Relaxed structures: P42/n Zr3Ge(100) on Pm-3m Cu3Au(110)

1 cell of Zr3Ge(100) on 3 of Cu3Au(110), with [001] along [1-10]; the film is strained by +0.9% and −3.5% in the plane and +1.1% along its normal. The learned potential PET-MAD placed the film on the substrate, for up to three pairs of terminations. DFT then relaxed up to 6 Å on each side of the interface, with the rest of the substrate held and the rest of the film rigid, and the same atoms of each slab alone.

The interface (15 Au, 45 Cu, 12 Ge and 36 Zr atoms), relaxed in r2SCAN+rVV10:
108
Lattice="0 5.2693 0 -11.1779 0 0 0 0 43.2" pbc="T T F"
Au -11.177 2.634 7.14
Au -7.451 2.634 7.14
Au -3.725 2.634 7.14
Cu -7.454 0 7.215
Cu -3.728 0 7.215
Cu -0.002 0 7.215
Cu -9.315 1.32 8.402
Cu -5.589 1.32 8.402
Cu -1.863 1.32 8.402
Cu -9.314 3.95 8.4
Cu -5.589 3.95 8.4
Cu -1.863 3.95 8.4
Cu -7.462 2.634 9.751
Cu -3.736 2.634 9.751
Cu -0.01 2.634 9.751
Au -11.176 5.268 9.773
Au -7.45 5.268 9.773
Au -3.724 5.268 9.773
Cu -9.315 1.324 11.052
Cu -5.589 1.324 11.052
Cu -1.863 1.324 11.052
Cu -9.315 3.948 11.055
Cu -5.589 3.948 11.055
Cu -1.863 3.948 11.055
Cu -7.452 0 12.367
Cu -3.726 0 12.367
Cu 0 0 12.367
Au -7.452 2.635 12.367
Au -3.726 2.635 12.367
Au 0 2.635 12.367
Cu -9.315 1.317 13.685
Cu -5.589 1.317 13.685
Cu -1.863 1.317 13.685
Cu -9.315 3.952 13.685
Cu -5.589 3.952 13.685
Cu -1.863 3.952 13.685
Au -7.395 0.016 14.96
Au -0.008 0.002 15.035
Cu -3.807 2.631 15.041
Cu -0.014 2.64 14.972
Au -3.796 5.253 15.037
Cu -7.348 2.689 15.092
Cu -9.257 1.452 16.124
Cu -1.929 1.293 16.215
Cu -9.288 3.942 16.211
Cu -1.943 3.861 16.191
Cu -5.592 1.42 16.325
Cu -5.497 3.993 16.629
Cu -7.48 5.25 17.472
Au -0.176 2.59 17.581
Cu -0.454 5.15 17.724
Au -3.526 2.507 17.849
Cu -3.315 5.166 17.831
Au -7.429 2.657 18.188
Cu -9.528 1.054 18.401
Cu -9.587 4.046 18.585
Cu -5.529 0.998 18.685
Cu -5.194 3.942 19.232
Cu -1.352 1.294 19.41
Cu -1.83 3.822 19.542
Zr -7.756 5.173 20.121
Zr -3.618 0.754 20.52
Zr -9.994 2.391 20.508
Zr -6.486 2.357 21.038
Zr -11.01 5.026 21.204
Ge -3.797 3.384 21.262
Zr -1.411 2.29 22.167
Ge -8.497 3.794 22.367
Zr -5.759 4.88 22.539
Zr -8.645 1.111 23.06
Zr -2.47 4.795 23.42
Zr -4.545 2.103 23.635
Ge -0.074 0.806 24.073
Zr -10.512 3.494 24.25
Zr -7.412 3.471 24.907
Ge -6.664 0.791 25.042
Zr -2.203 2.133 25.479
Zr -4.282 4.767 25.75
Zr -9.253 1.099 26.111
Zr -0.946 4.899 26.573
Ge -9.429 3.774 26.868
Zr -5.375 2.258 27.004
Zr -6.955 4.944 27.739
Ge -2.897 3.427 27.87
Zr -0.201 2.304 28.169
Zr -3.076 0.834 28.63
Zr -8.043 2.429 28.989
Zr -10.123 5.063 29.258
Ge -5.669 1.144 29.702
Zr -4.886 3.728 29.867
Zr -1.835 3.746 30.467
Ge -1.075 1.147 30.641
Zr -7.8 5.045 31.08
Zr -9.866 2.408 31.36
Zr -3.654 0.85 31.708
Zr -6.524 2.279 32.215
Ge -3.81 3.446 32.432
Zr -10.983 4.923 32.606
Zr -1.351 2.273 33.355
Ge -8.504 3.719 33.484
Zr -5.793 4.859 33.709
Zr -8.702 1.041 34.35
Zr -2.435 4.874 34.436
Zr -4.502 2.128 34.712
Ge -0.099 0.815 35.335
Zr -10.469 3.515 35.412
Zr -7.337 3.56 35.945
Ge -6.564 0.944 36.117

The strained slab of P42/n Zr3Ge(100) alone (12 Ge and 36 Zr atoms), relaxed in r2SCAN+rVV10:
48
Lattice="0 5.2693 0 -11.1779 0 0 0 0 30.24" pbc="T T F"
Zr -8.054 5.266 7.152
Zr -9.883 2.386 7.388
Zr -3.456 0.73 7.719
Zr -6.496 2.358 8.012
Ge -3.843 3.356 8.166
Zr -11.042 5.001 8.409
Zr -1.36 2.347 9.09
Ge -8.51 3.786 9.355
Zr -5.794 4.91 9.483
Zr -8.678 1.121 10.046
Zr -2.498 4.804 10.423
Zr -4.57 2.079 10.597
Ge -0.103 0.842 11.101
Zr -10.523 3.518 11.268
Zr -7.434 3.485 11.903
Ge -6.681 0.807 12.033
Zr -2.222 2.158 12.486
Zr -4.301 4.792 12.757
Zr -9.272 1.124 13.118
Zr -0.965 4.924 13.58
Ge -9.447 3.799 13.875
Zr -5.394 2.283 14.011
Zr -6.973 4.969 14.746
Ge -2.916 3.452 14.877
Zr -0.22 2.329 15.177
Zr -3.094 0.859 15.637
Zr -8.062 2.454 15.996
Zr -10.142 5.088 16.265
Ge -5.687 1.169 16.709
Zr -4.904 3.753 16.874
Zr -1.854 3.771 17.474
Ge -1.093 1.172 17.648
Zr -7.818 5.071 18.087
Zr -9.884 2.433 18.367
Zr -3.673 0.875 18.715
Zr -6.542 2.304 19.223
Ge -3.828 3.471 19.439
Zr -11.001 4.948 19.613
Zr -1.369 2.299 20.362
Ge -8.522 3.744 20.491
Zr -5.811 4.884 20.716
Zr -8.72 1.066 21.357
Zr -2.453 4.899 21.443
Zr -4.521 2.153 21.719
Ge -0.118 0.84 22.342
Zr -10.487 3.54 22.419
Zr -7.356 3.585 22.953
Ge -6.582 0.969 23.124

The interface (15 Au, 45 Cu, 12 Ge and 36 Zr atoms), relaxed in r2SCAN+rVV10:
108
Lattice="0 5.2693 0 -11.1779 0 0 0 0 43.2" pbc="T T F"
Au -11.177 2.634 7.192
Au -7.451 2.634 7.192
Au -3.725 2.634 7.192
Cu -7.454 0 7.268
Cu -3.728 0 7.268
Cu -0.002 0 7.268
Cu -9.315 1.32 8.454
Cu -5.589 1.32 8.454
Cu -1.863 1.32 8.454
Cu -9.314 3.95 8.452
Cu -5.589 3.95 8.452
Cu -1.863 3.95 8.452
Cu -7.462 2.634 9.804
Cu -3.736 2.634 9.804
Cu -0.01 2.634 9.804
Au -11.176 5.268 9.826
Au -7.45 5.268 9.826
Au -3.724 5.268 9.826
Cu -9.315 1.324 11.105
Cu -5.589 1.324 11.105
Cu -1.863 1.324 11.105
Cu -9.315 3.948 11.107
Cu -5.589 3.948 11.107
Cu -1.863 3.948 11.107
Cu -7.452 0 12.42
Cu -3.726 0 12.42
Cu 0 0 12.42
Au -7.452 2.635 12.42
Au -3.726 2.635 12.42
Au 0 2.635 12.42
Cu -9.315 1.317 13.737
Cu -5.589 1.317 13.737
Cu -1.863 1.317 13.737
Cu -9.315 3.952 13.737
Cu -5.589 3.952 13.737
Cu -1.863 3.952 13.737
Au -3.753 0.001 15.004
Cu -11.169 2.616 15.003
Cu -7.435 2.645 15.049
Au -7.434 0.01 15.088
Cu -3.758 2.608 15.099
Au -11.166 5.257 15.059
Cu -1.917 3.871 16.213
Cu -9.267 3.965 16.34
Cu -1.869 1.201 16.44
Cu -9.262 1.371 16.359
Cu -5.617 1.356 16.374
Cu -5.577 3.934 16.382
Cu -3.824 0.005 17.529
Au -0.063 2.675 17.568
Cu -10.979 0.06 17.686
Au -7.428 2.72 17.739
Au -3.619 2.602 17.86
Cu -7.56 0.028 17.984
Cu -1.883 4.374 18.584
Cu -5.698 1.302 18.923
Cu -9.378 1.453 18.996
Cu -9.406 3.902 18.992
Cu -5.376 4.122 19.069
Cu -3.584 0.769 19.747
Zr -0.97 1.409 19.93
Ge -0.295 4.086 20.317
Zr -7.167 2.835 20.632
Zr -3.125 3.588 20.913
Zr -8.952 0.056 21.168
Zr -5.583 0.066 21.619
Ge -2.893 1.019 22.02
Zr -10.045 2.596 22.06
Zr -0.48 5.129 22.898
Ge -7.527 1.475 23.035
Zr -4.857 2.557 23.291
Zr -7.723 4.045 23.75
Zr -1.525 2.389 24.078
Zr -3.656 5.052 24.363
Ge -10.32 3.696 24.822
Zr -9.582 1.114 24.971
Zr -6.511 1.123 25.587
Ge -5.733 3.709 25.758
Zr -1.276 5.053 26.197
Zr -3.355 2.418 26.468
Zr -8.325 4.019 26.829
Zr -0.018 2.549 27.291
Ge -8.501 1.424 27.586
Zr -4.448 5.178 27.722
Zr -6.027 2.595 28.457
Ge -1.97 1.077 28.588
Zr -10.451 5.224 28.887
Zr -2.148 3.754 29.348
Zr -7.116 0.079 29.707
Zr -9.195 2.713 29.976
Ge -4.741 4.064 30.42
Zr -3.958 1.378 30.585
Zr -0.909 1.398 31.179
Ge -0.124 4.079 31.334
Zr -6.873 2.714 31.869
Zr -8.914 0.053 32.1
Zr -2.715 3.759 32.424
Zr -5.571 5.175 32.958
Ge -2.899 1.092 33.143
Zr -10.034 2.599 33.311
Zr -0.453 5.207 34.047
Ge -7.549 1.409 34.288
Zr -4.889 2.453 34.493
Zr -7.732 4.022 34.896
Zr -1.528 2.524 35.175
Zr -3.5 4.937 35.338
Zr -9.644 1.207 36.036
Ge -10.29 3.788 36.044

The strained slab of P42/n Zr3Ge(100) alone (12 Ge and 36 Zr atoms), relaxed in r2SCAN+rVV10:
48
Lattice="0 5.2693 0 -11.1779 0 0 0 0 30.24" pbc="T T F"
Ge -0.194 3.965 7.112
Zr -0.851 1.295 7.162
Zr -7.02 2.874 7.902
Zr -8.966 5.249 8.014
Zr -2.753 3.713 8.285
Zr -5.619 0.028 8.747
Ge -2.947 1.074 8.904
Zr -10.078 2.572 9.155
Zr -0.44 5.148 9.877
Ge -7.614 1.396 10.08
Zr -4.917 2.578 10.243
Zr -7.772 4.002 10.774
Zr -1.58 2.433 11.09
Zr -3.638 5.013 11.326
Ge -10.359 3.693 11.86
Zr -9.607 1.104 12.033
Zr -6.534 1.109 12.617
Ge -5.755 3.695 12.787
Zr -1.298 5.039 13.227
Zr -3.377 2.404 13.498
Zr -8.348 4.005 13.858
Zr -0.041 2.535 14.32
Ge -8.524 1.41 14.615
Zr -4.47 5.164 14.752
Zr -6.049 2.581 15.486
Ge -1.992 1.063 15.617
Zr -10.474 5.21 15.917
Zr -2.17 3.74 16.377
Zr -7.138 0.065 16.736
Zr -9.218 2.699 17.006
Ge -4.763 4.05 17.45
Zr -3.981 1.364 17.614
Zr -0.931 1.384 18.209
Ge -0.146 4.064 18.364
Zr -6.896 2.7 18.899
Zr -8.937 0.039 19.13
Zr -2.737 3.745 19.453
Zr -5.594 5.16 19.987
Ge -2.921 1.078 20.172
Zr -10.057 2.585 20.34
Zr -0.475 5.193 21.077
Ge -7.572 1.395 21.318
Zr -4.912 2.438 21.522
Zr -7.754 4.008 21.925
Zr -1.55 2.51 22.205
Zr -3.522 4.923 22.367
Zr -9.667 1.193 23.066
Ge -10.312 3.774 23.074

The interface (15 Au, 45 Cu, 12 Ge and 36 Zr atoms), relaxed in r2SCAN+rVV10:
108
Lattice="0 5.2693 0 -11.1779 0 0 0 0 43.2" pbc="T T F"
Cu -9.315 1.419 7.148
Cu -5.59 1.419 7.148
Cu -1.863 1.419 7.148
Cu -9.315 3.848 7.149
Cu -5.589 3.848 7.149
Cu -1.863 3.848 7.149
Cu -7.453 2.635 8.236
Cu -3.727 2.635 8.236
Cu -0.001 2.635 8.236
Au -7.452 5.269 8.181
Au -3.726 5.269 8.181
Au 0 5.269 8.181
Cu -9.315 1.297 9.613
Cu -5.589 1.297 9.613
Cu -1.863 1.297 9.613
Cu -9.315 3.973 9.614
Cu -5.589 3.973 9.614
Cu -1.863 3.973 9.614
Cu -7.453 0 10.871
Cu -3.727 0 10.871
Cu -0.001 0 10.871
Au -7.451 2.634 10.892
Au -3.725 2.634 10.892
Au 0.001 2.634 10.892
Cu -9.315 1.317 12.191
Cu -5.589 1.317 12.191
Cu -1.863 1.317 12.191
Cu -9.315 3.952 12.191
Cu -5.589 3.952 12.191
Cu -1.863 3.952 12.191
Au -7.452 0 13.508
Au -3.726 0 13.508
Au 0 0 13.508
Cu -7.452 2.635 13.508
Cu -3.726 2.635 13.508
Cu 0 2.635 13.508
Cu -9.358 1.311 14.829
Cu -5.559 1.334 14.8
Cu -1.863 1.317 14.8
Cu -9.346 3.947 14.81
Cu -1.855 3.96 14.806
Cu -5.56 3.976 14.854
Cu -7.478 0.003 16.048
Au -7.465 2.631 16.084
Au -3.664 2.649 16.124
Cu -3.62 0.005 16.221
Cu -0.127 0.005 16.203
Au -0.044 2.65 16.156
Cu -5.536 1.287 17.348
Cu -9.472 1.215 17.424
Cu -9.445 4.02 17.383
Cu -5.585 3.944 17.48
Cu -1.758 1.385 17.593
Cu -1.801 3.955 17.626
Cu -7.833 2.579 18.57
Au -7.462 5.253 18.577
Cu -3.866 2.743 18.676
Au -3.633 0.133 18.895
Cu -10.858 2.667 18.923
Au -0.043 0.012 19.189
Zr -6.018 1.624 20.163
Zr -1.936 2.269 20.376
Zr -8.785 4.028 20.518
Zr -5.219 4.095 20.867
Zr -9.63 1.409 21.23
Ge -2.457 4.915 21.227
Zr -0.064 3.944 22.131
Ge -7.136 0.2 22.319
Zr -4.31 1.227 22.561
Zr -7.226 2.777 23.018
Zr -1.105 1.148 23.389
Zr -3.177 3.755 23.626
Ge -9.875 2.449 24.04
Zr -9.138 5.138 24.217
Zr -6.039 5.103 24.882
Ge -5.29 2.425 25.017
Zr -0.83 3.766 25.45
Zr -2.909 1.131 25.721
Zr -7.88 2.732 26.082
Zr -10.75 1.262 26.544
Ge -8.055 0.138 26.839
Zr -4.002 3.891 26.976
Zr -5.581 1.308 27.71
Ge -1.524 5.06 27.841
Zr -10.005 3.937 28.141
Zr -1.702 2.467 28.601
Zr -6.67 4.062 28.96
Zr -8.75 1.426 29.23
Ge -4.295 2.777 29.673
Zr -3.512 0.091 29.838
Zr -0.462 0.11 30.438
Ge -10.879 2.78 30.612
Zr -6.426 1.409 31.051
Zr -8.492 4.041 31.331
Zr -2.28 2.483 31.679
Zr -5.15 3.912 32.187
Ge -2.436 5.079 32.403
Zr -9.609 1.287 32.577
Zr -11.155 3.906 33.326
Ge -7.13 0.083 33.455
Zr -4.419 1.222 33.68
Zr -7.328 2.674 34.322
Zr -1.061 1.237 34.407
Zr -3.128 3.761 34.683
Ge -9.903 2.448 35.306
Zr -9.095 5.148 35.383
Zr -5.963 5.193 35.917
Ge -5.19 2.577 36.088
